Relaxed point defects in Cu2Al3Ga3TeS9 (P1)

Each is one defect in a periodic cell, named by the atoms that it adds and removes. Nearby atoms may have rearranged, and its site needn't be the most stable one. Unless it was free, the lattice is the bulk crystal's, which may come from another functional.

Al in place of one Te atom (Al10Cu6Ga9S27Te2, charge -2, atomic moments summing to 0.4 μB), loosely relaxed in r2SCAN:
54
Lattice="0.1692 -8.6676 -4.9076 -0.0619 2.2214 -9.8316 11.8604 -0.0092 0.0013" pbc="T T T"
S 4.345 -5.369 -13.7
S 7.703 -6.499 -13.217
Ga 2.28 -4.582 -12.973
S 2.921 -2.081 -12.227
Ga 9.362 -6.388 -11.71
S 6.361 -3.178 -11.727
Al 1.164 -0.91 -11.417
S 9.893 -4.297 -11.188
S 1.918 -5.445 -10.793
Al 4.7 -2.054 -10.72
S 5.489 -6.457 -10.293
S 5.297 0.057 -10.254
Cu 8.106 -3.247 -10.245
S 8.828 -7.573 -9.694
S 8.7 -1.035 -9.713
Cu 3.689 -5.401 -9.363
Te 0.461 -2.375 -9.373
Cu 3.528 1.177 -9.331
S 4.224 -3.226 -8.847
Al 7.015 -6.459 -8.665
Al 6.88 0.058 -8.685
S 7.588 -4.329 -8.279
Ga 10.599 -7.522 -8.17
Ga 10.44 -1.071 -8.163
S 11.153 -5.329 -7.867
Ga 2.508 -2.279 -7.755
S 11.079 1.129 -7.751
S 3.153 -6.421 -7.343
S 2.935 0.05 -7.314
S 6.502 -7.597 -6.813
Ga 9.291 -4.314 -6.814
S 6.353 -1.064 -6.812
Al 1.168 -5.5 -6.379
Al 1.131 1.211 -6.435
S 9.886 -2.18 -6.29
S 1.801 -3.37 -5.907
Al 4.74 0.092 -5.767
Al 4.894 -6.456 -5.721
Cu 8.279 -7.597 -5.342
S 5.375 -4.3 -5.332
Cu 8.101 -1.12 -5.311
S 8.758 -5.376 -4.797
Al 0.453 -7.104 -4.645
Cu 3.548 -3.268 -4.402
Te 0.432 -0.254 -4.413
S 4.175 -1.09 -3.942
Al 6.978 -4.298 -3.77
Ga 10.765 -5.726 -3.391
S 7.618 -2.176 -3.33
S 11.181 -3.313 -2.825
Ga 2.538 0.001 -2.848
Ga 9.388 -2.144 -1.933
S 9.95 0.02 -1.35
S 1.798 -1.059 -0.966

Al in place of one Cu atom (Al10Cu5Ga9S27Te3, charge +2), loosely relaxed in r2SCAN:
54
Lattice="0.1692 -8.6676 -4.9076 -0.0619 2.2214 -9.8316 11.8604 -0.0092 0.0013" pbc="T T T"
S 4.3 -5.372 -13.732
S 7.682 -6.515 -13.21
Ga 2.582 -4.385 -12.685
S 2.999 -2.082 -12.245
Ga 9.341 -6.548 -11.726
S 6.417 -3.22 -11.698
Al 1.186 -0.93 -11.38
S 9.917 -4.317 -11.236
S 1.848 -5.41 -10.797
Al 4.714 -2.02 -10.636
S 5.442 -6.438 -10.304
Al 8.14 -3.304 -10.264
S 5.324 0.087 -10.303
S 8.707 -1.102 -9.716
Cu 3.642 -5.396 -9.35
Te 0.497 -2.422 -9.362
Cu 3.529 1.138 -9.346
S 4.251 -3.24 -8.83
Al 6.965 -6.542 -8.704
Al 6.804 0.055 -8.646
S 7.651 -4.351 -8.318
Ga 10.611 -7.634 -8.171
Ga 10.528 -1.111 -8.131
S 11.218 -5.426 -7.786
S 11.061 1.105 -7.777
Ga 2.562 -2.223 -7.742
S 3.09 -6.443 -7.323
S 2.949 0.073 -7.335
S 6.501 -7.584 -6.802
Ga 9.428 -4.291 -6.817
S 6.334 -1.104 -6.811
Al 1.274 -5.323 -6.466
Al 1.13 1.195 -6.467
S 9.911 -2.177 -6.26
S 1.831 -3.269 -5.868
Al 4.88 -6.433 -5.755
Al 4.738 0.085 -5.766
Cu 8.264 -7.679 -5.35
S 5.413 -4.301 -5.346
Cu 8.086 -1.138 -5.336
S 8.798 -5.445 -4.836
S 8.653 1.071 -4.78
Te 0.568 -6.807 -4.44
Cu 3.621 -3.214 -4.424
Te 0.447 -0.273 -4.448
S 4.228 -1.067 -3.913
Al 7.016 -4.299 -3.824
S 7.58 -2.195 -3.362
Ga 10.587 -5.407 -3.348
S 11.195 -3.254 -2.87
Ga 2.518 -0.066 -2.87
Ga 9.331 -2.122 -1.994
S 9.912 -0.05 -1.359
S 1.806 -1.098 -0.971

Al in place of one Cu atom (Al10Cu5Ga9S27Te3, charge +1, atomic moments summing to 0.6 μB), loosely relaxed in r2SCAN:
54
Lattice="0.1692 -8.6676 -4.9076 -0.0619 2.2214 -9.8316 11.8604 -0.0092 0.0013" pbc="T T T"
S 4.318 -5.36 -13.73
S 7.694 -6.54 -13.203
Ga 2.58 -4.386 -12.699
S 2.988 -2.073 -12.244
Ga 9.343 -6.543 -11.704
S 6.346 -3.198 -11.73
Al 1.18 -0.918 -11.37
S 9.93 -4.345 -11.125
S 1.856 -5.415 -10.807
Al 4.691 -2.01 -10.629
S 5.421 -6.462 -10.328
Al 8.075 -3.309 -10.318
S 5.314 0.093 -10.289
S 8.838 -7.574 -9.668
S 8.692 -1.099 -9.742
Te 0.479 -2.398 -9.362
Cu 3.642 -5.404 -9.348
Cu 3.528 1.156 -9.33
S 4.21 -3.233 -8.832
Al 6.967 -6.466 -8.735
Al 6.815 0.036 -8.648
S 7.463 -4.256 -8.436
Ga 10.67 -7.606 -8.171
Ga 10.492 -1.12 -8.117
S 11.408 -5.46 -7.914
S 11.053 1.113 -7.777
Ga 2.524 -2.228 -7.741
S 3.147 -6.464 -7.311
S 2.941 0.066 -7.334
Ga 9.366 -4.425 -6.879
S 6.552 -7.545 -6.822
S 6.339 -1.113 -6.808
Al 1.307 -5.354 -6.502
Al 1.119 1.19 -6.467
S 9.882 -2.211 -6.299
S 1.847 -3.299 -5.87
Al 4.93 -6.431 -5.754
Al 4.737 0.065 -5.77
S 5.442 -4.293 -5.352
Cu 8.286 -7.658 -5.322
Cu 8.115 -1.129 -5.344
S 8.791 -5.481 -4.633
Te 0.456 -0.322 -4.473
Te 0.557 -6.769 -4.423
Cu 3.639 -3.23 -4.431
S 4.235 -1.081 -3.911
Al 7.032 -4.285 -3.803
S 7.58 -2.166 -3.357
Ga 10.569 -5.422 -3.233
Ga 2.522 -0.067 -2.881
S 11.194 -3.248 -2.844
Ga 9.331 -2.093 -1.99
S 9.928 -0.023 -1.362
S 1.817 -1.089 -0.972

One interstitial Cu atom (Al18Cu13Ga18S54Te6, charge +1), relaxed in r2SCAN:
109
Lattice="-0.1953 8.7403 -9.8371 11.7628 4.3609 -4.9173 0.3026 -15.1865 -4.9021" pbc="T T T"
S 11.144 -3.2 -17.599
Ga 9.273 -2.076 -16.648
S 9.864 0.034 -16.112
Al 4.838 -4.206 -15.586
Cu 8.18 -5.438 -15.176
S 5.362 -2.079 -15.199
Cu 8.045 1.082 -15.179
S 8.726 -3.216 -14.636
S 8.597 3.302 -14.642
Te 0.503 -4.564 -14.266
Cu 3.567 -1.022 -14.26
S 4.294 -5.383 -13.752
S 4.16 1.135 -13.76
Al 6.912 -2.105 -13.591
Al 6.785 4.41 -13.61
S 7.667 -6.5 -13.198
S 7.533 0.016 -13.212
S 7.394 6.533 -13.211
Ga 10.474 -3.249 -13.097
Ga 10.346 3.266 -13.109
Ga 10.218 9.798 -13.098
S 11.242 -7.566 -12.677
Ga 2.591 -4.371 -12.701
S 11.112 -1.06 -12.693
Ga 2.453 2.135 -12.717
S 10.977 5.46 -12.708
S 3.118 -8.601 -12.238
S 2.987 -2.082 -12.247
S 2.857 4.43 -12.239
Ga 9.238 0.062 -11.77
Ga 9.109 6.587 -11.781
S 6.114 9.8 -11.756
Ga 9.369 -6.441 -11.74
S 6.385 -3.239 -11.734
S 6.253 3.272 -11.747
Al 1.285 -7.469 -11.379
Al 1.157 -0.964 -11.397
Al 1.03 5.564 -11.401
S 9.959 -4.331 -11.196
S 9.838 2.172 -11.212
S 9.692 8.696 -11.215
S 1.893 -5.421 -10.813
S 1.738 1.096 -10.826
S 1.618 7.615 -10.823
Al 4.896 -8.578 -10.651
Al 4.794 -2.07 -10.688
Al 4.68 4.462 -10.711
S 5.464 -6.462 -10.288
Cu 8.141 -3.283 -10.257
S 5.314 0.068 -10.29
Cu 8.03 3.252 -10.309
S 5.182 6.582 -10.276
Cu 8.329 -9.793 -10.206
S 8.833 -7.57 -9.712
S 8.692 -1.054 -9.722
S 8.577 5.455 -9.738
Te 0.596 -8.938 -9.354
Te 0.466 -2.427 -9.369
Cu 3.496 1.071 -9.352
Te 0.325 4.093 -9.38
Cu 3.388 7.653 -9.35
Cu 3.668 -5.397 -9.343
S 4.064 3.263 -8.856
S 4.382 -9.754 -8.819
S 4.263 -3.237 -8.842
Al 7.011 -6.472 -8.669
Al 6.864 0.014 -8.696
Al 6.78 6.575 -8.724
S 7.764 -10.861 -8.269
S 7.63 -4.351 -8.29
S 7.544 2.163 -8.318
Ga 10.58 -7.617 -8.17
Ga 10.439 -1.108 -8.181
Ga 10.324 5.433 -8.193
Ga 2.672 -8.732 -7.772
S 11.208 -5.426 -7.77
Ga 2.546 -2.252 -7.799
S 11.078 1.091 -7.781
Ga 2.358 4.315 -7.771
S 3.215 -12.968 -7.308
S 3.087 -6.449 -7.325
S 2.93 0.05 -7.333
Cu 5.786 3.267 -7.335
S 6.482 -7.61 -6.818
Ga 9.329 -4.311 -6.837
S 6.351 -1.079 -6.818
Ga 9.249 2.219 -6.805
S 6.263 5.465 -6.806
Al 1.386 -11.841 -6.459
Al 1.255 -5.331 -6.476
Al 1.106 1.18 -6.481
S 9.92 -2.196 -6.287
S 9.8 4.343 -6.292
S 1.983 -9.789 -5.888
S 1.85 -3.278 -5.899
S 1.698 3.234 -5.896
Al 4.899 -6.432 -5.763
Al 4.726 0.049 -5.786
S 5.418 -4.302 -5.365
Cu 8.11 -1.148 -5.341
S 5.244 2.209 -5.342
S 8.655 1.08 -4.806
Te 0.563 -6.788 -4.444
Cu 3.624 -3.245 -4.424
Te 0.434 -0.277 -4.445
Cu 3.443 3.295 -4.405
S 4.211 -1.081 -3.922
Al 6.872 2.207 -3.749
Ga 2.508 -0.064 -2.87

One Cu vacancy (Al18Cu11Ga18S54Te6, charge -1), relaxed in r2SCAN:
107
Lattice="-0.1953 8.7403 -9.8371 11.7628 4.3609 -4.9173 0.3026 -15.1865 -4.9021" pbc="T T T"
S 11.14 -3.192 -17.594
Ga 9.26 -2.071 -16.646
S 9.86 0.044 -16.115
Al 4.863 -4.158 -15.57
Cu 8.181 -5.423 -15.17
S 5.309 -2.063 -15.152
Cu 8.042 1.088 -15.167
S 8.725 -3.203 -14.628
S 8.596 3.31 -14.629
Te 0.516 -4.543 -14.277
S 4.272 -5.377 -13.76
S 4.118 1.126 -13.787
Al 6.86 -2.107 -13.608
Al 6.773 4.416 -13.596
S 7.676 -6.498 -13.2
S 7.534 0.012 -13.203
S 7.406 6.536 -13.205
Ga 10.478 -3.241 -13.102
Ga 10.349 3.275 -13.098
Ga 10.21 9.808 -13.097
S 11.232 -7.571 -12.681
Ga 2.601 -4.32 -12.695
S 11.107 -1.051 -12.681
Ga 2.505 2.147 -12.713
S 10.971 5.471 -12.679
S 3.119 -8.589 -12.236
S 3.007 -2.072 -12.238
S 2.855 4.457 -12.238
Ga 9.225 0.065 -11.754
Ga 9.37 -6.441 -11.735
S 6.392 -3.225 -11.712
S 6.249 3.289 -11.732
Ga 9.097 6.595 -11.743
S 6.112 9.792 -11.742
Al 1.291 -7.457 -11.382
Al 1.202 -0.965 -11.404
Al 1.027 5.568 -11.397
S 9.969 -4.33 -11.2
S 9.825 2.181 -11.204
S 9.696 8.706 -11.205
S 1.889 -5.408 -10.822
S 1.744 1.108 -10.826
S 1.618 7.621 -10.826
Al 4.925 -8.565 -10.659
Al 4.768 -2.066 -10.689
Al 4.664 4.465 -10.682
S 5.456 -6.438 -10.265
Cu 8.155 -3.28 -10.254
S 5.314 0.066 -10.267
Cu 8.012 3.235 -10.259
S 5.19 6.592 -10.277
Cu 8.281 -9.795 -10.244
S 8.826 -7.572 -9.706
S 8.692 -1.057 -9.713
S 8.559 5.457 -9.717
Te 0.478 -2.401 -9.358
Te 0.335 4.121 -9.353
Te 0.619 -8.91 -9.343
Cu 3.649 -5.382 -9.332
Cu 3.515 1.133 -9.346
Cu 3.389 7.654 -9.349
S 4.381 -9.744 -8.836
S 4.263 -3.229 -8.819
S 4.116 3.292 -8.842
Al 7.008 -6.465 -8.655
Al 6.873 0.041 -8.678
Al 6.745 6.572 -8.675
S 7.77 -10.869 -8.28
S 7.651 -4.346 -8.285
S 7.503 2.163 -8.291
Ga 10.589 -7.611 -8.177
Ga 10.453 -1.092 -8.19
Ga 10.315 5.433 -8.185
Ga 2.555 -2.225 -7.781
S 11.066 1.105 -7.759
Ga 2.422 4.311 -7.785
Ga 2.688 -8.763 -7.72
S 11.214 -5.424 -7.748
S 3.22 -12.96 -7.307
S 3.079 -6.445 -7.324
S 2.953 0.073 -7.323
S 6.475 -7.584 -6.802
Ga 9.343 -4.302 -6.822
S 6.35 -1.078 -6.808
Ga 9.194 2.226 -6.826
S 6.213 5.446 -6.815
Al 1.391 -11.802 -6.473
Al 1.258 -5.332 -6.474
Al 1.124 1.195 -6.478
S 9.923 -2.178 -6.288
S 9.792 4.339 -6.291
S 2.002 -9.802 -5.875
S 1.846 -3.272 -5.895
S 1.722 3.246 -5.906
Al 4.763 0.097 -5.757
Al 4.878 -6.422 -5.719
S 5.43 -4.277 -5.372
S 5.29 2.224 -5.36
Cu 8.112 -1.132 -5.335
S 8.655 1.091 -4.799
Te 0.584 -6.78 -4.43
Cu 3.625 -3.241 -4.425
Te 0.442 -0.258 -4.44
Cu 3.489 3.28 -4.42
S 4.204 -1.077 -3.925
Al 6.838 2.197 -3.745
Ga 2.524 -0.041 -2.86
